Relaxed crystal structures

K2NaYBi2 (P-4m2), relaxed in r2SCAN+rVV10:
{"group": "P-4m2", "cell": {"a": 5.154, "c": 8.396}, "sites": [["Y", "1a", 0, 0, 0], ["Na", "1b", 0.5, 0.5, 0], ["Bi", "2g", 0, 0.5, 0.2096], ["K", "2g", 0, 0.5, 0.6392]]}

K2LiYBi2 (P-4m2), relaxed in r2SCAN+rVV10:
{"group": "P-4m2", "cell": {"a": 5.023, "c": 8.357}, "sites": [["Y", "1a", 0, 0, 0], ["Li", "1b", 0.5, 0.5, 0], ["Bi", "2g", 0, 0.5, 0.2064], ["K", "2g", 0, 0.5, 0.6418]]}

K2LiLuBi2 (P-4m2), relaxed in r2SCAN+rVV10:
{"group": "P-4m2", "cell": {"a": 4.966, "c": 8.293}, "sites": [["Lu", "1a", 0, 0, 0], ["Li", "1b", 0.5, 0.5, 0], ["Bi", "2g", 0, 0.5, 0.2033], ["K", "2g", 0, 0.5, 0.6438]]}

K2LiLaBi2 (P-4m2), relaxed in r2SCAN+rVV10:
{"group": "P-4m2", "cell": {"a": 5.171, "c": 8.498}, "sites": [["La", "1a", 0, 0, 0], ["Li", "1b", 0.5, 0.5, 0], ["Bi", "2g", 0, 0.5, 0.2145], ["K", "2g", 0, 0.5, 0.6388]]}

K2LiYBi2 (Ibam), relaxed in r2SCAN+rVV10:
{"group": "Ibam", "cell": {"a": 7.23, "b": 16.237, "c": 7.372}, "sites": [["Y", "4a", 0, 0, 0.25], ["Li", "4b", 0.5, 0, 0.25], ["Bi", "8j", 0.2501, 0.1014, 0], ["K", "8j", 0.2178, 0.323, 0]]}

K2LiYBi2 (Pmc21), relaxed in r2SCAN+rVV10:
{"group": "Pmc2_1", "cell": {"a": 5.092, "b": 9.036, "c": 8.838}, "sites": [["Y", "2a", 0, 0.8282, 0.145], ["Bi", "2a", 0, 0.1361, 0.3029], ["K", "2a", 0, 0.4296, 0.0125], ["Li", "2b", 0.5, 0.6966, 0.8738], ["Bi", "2b", 0.5, 0.3544, 0.7091], ["K", "2b", 0.5, 0.0925, 1.008]]}
